Relaxed structures from a DFT study of gaseous TaCl4(OPh); name: tetrachloro(phenoxo)tantalum

They can include metastable forms and fragments. An ion may have rearranged or come apart. Learned potentials proposed many of the starting structures.

The neutral form of TaCl4(OPh) (6 C, 4 Cl, 5 H, 1 O and 1 Ta atoms, singlet), relaxed in ωB97X-D3(BJ):
17
pbc="F F F"
Ta 0.512 -0.9 2.886
Cl 0.331 -1.605 5.098
Cl -1.035 0.732 3.327
Cl -0.154 -2.975 2.194
Cl 2.736 -0.47 3.143
C 1.138 0.532 -1.012
C 0.759 0.926 -2.294
C -0.577 0.837 -2.696
C -1.541 0.354 -1.808
C -1.177 -0.045 -0.521
C 0.162 0.05 -0.138
O 0.524 -0.336 1.116
H 2.176 0.592 -0.677
H 1.515 1.305 -2.987
H -0.867 1.145 -3.703
H -2.587 0.284 -2.118
H -1.916 -0.426 0.189

The cation of TaCl4(OPh) (6 C, 4 Cl, 5 H, 1 O and 1 Ta atoms, charge +1, doublet), relaxed in ωB97X-D3(BJ):
17
pbc="F F F"
Ta 0.462 -0.934 2.955
Cl -0.084 -1.773 4.965
Cl -0.929 0.834 3.163
Cl -0.142 -2.815 1.858
Cl 2.632 -0.613 3.385
C 1.212 0.645 -1.098
C 0.729 0.968 -2.341
C -0.644 0.775 -2.635
C -1.54 0.253 -1.663
C -1.083 -0.079 -0.414
C 0.313 0.11 -0.099
O 0.783 -0.187 1.051
H 2.262 0.775 -0.824
H 1.396 1.372 -3.107
H -1.023 1.034 -3.628
H -2.594 0.117 -1.92
H -1.749 -0.482 0.352

The anion of TaCl4(OPh) (6 C, 4 Cl, 5 H, 1 O and 1 Ta atoms, charge -1, doublet), relaxed in ωB97X-D3(BJ):
17
pbc="F F F"
Ta -1.812 -2.157 1.095
Cl -1.542 -4.095 -0.321
Cl -4.146 -2.29 0.855
Cl -0.882 -3.329 2.903
Cl -2.071 -0.211 2.51
C 0.861 0.472 0.697
C 1.689 1.558 0.415
C 1.723 2.119 -0.865
C 0.915 1.579 -1.87
C 0.082 0.492 -1.602
C 0.054 -0.063 -0.316
O -0.743 -1.122 -0.079
H 0.812 0.036 1.697
H 2.313 1.974 1.212
H 2.373 2.973 -1.078
H 0.931 2.01 -2.877
H -0.556 0.056 -2.375

The neutral form of TaCl3(OPh) (6 C, 3 Cl, 5 H, 1 O and 1 Ta atoms, doublet), relaxed in ωB97X-D3(BJ):
16
pbc="F F F"
Ta 0.126 -3.128 0.505
Cl -1.968 -3.896 1.037
Cl 2.076 -3.642 1.595
Cl 0.476 -4.182 -1.503
C -0.353 1.032 1.206
C -0.365 2.329 0.694
C -0.075 2.563 -0.652
C 0.233 1.49 -1.491
C 0.249 0.187 -0.993
C -0.045 -0.029 0.355
O -0.035 -1.302 0.87
H -0.578 0.827 2.255
H -0.605 3.166 1.356
H -0.088 3.582 -1.048
H 0.464 1.665 -2.546
H 0.487 -0.662 -1.641

The cation of TaCl3(OPh) (6 C, 3 Cl, 5 H, 1 O and 1 Ta atoms, charge +1, singlet), relaxed in ωB97X-D3(BJ):
16
pbc="F F F"
Ta 0.052 0.258 3.247
Cl 1.594 1.762 3.795
Cl -1.954 0.922 3.936
Cl 0.571 -1.716 4.129
C 1.063 -0.646 -0.562
C 1.025 -0.743 -1.953
C -0.049 -0.206 -2.668
C -1.097 0.431 -2
C -1.081 0.541 -0.609
C 0.004 -0.003 0.068
O 0.03 0.102 1.467
H 1.893 -1.057 0.017
H 1.843 -1.242 -2.48
H -0.069 -0.287 -3.758
H -1.936 0.848 -2.563
H -1.89 1.036 -0.066

The anion of TaCl3(OPh) (6 C, 3 Cl, 5 H, 1 O and 1 Ta atoms, charge -1, singlet), relaxed in ωB97X-D3(BJ):
16
pbc="F F F"
Ta 0.236 -3.215 0.527
Cl -1.658 -2.944 -0.877
Cl 2.053 -3.448 2.018
Cl 0.13 -5.552 0.183
C -0.039 0.962 1.198
C -0.244 2.282 0.797
C -0.272 2.619 -0.56
C -0.096 1.612 -1.515
C 0.111 0.288 -1.127
C 0.144 -0.044 0.236
O 0.35 -1.305 0.623
H -0.016 0.682 2.254
H -0.384 3.059 1.556
H -0.434 3.655 -0.871
H -0.121 1.86 -2.581
H 0.241 -0.512 -1.86
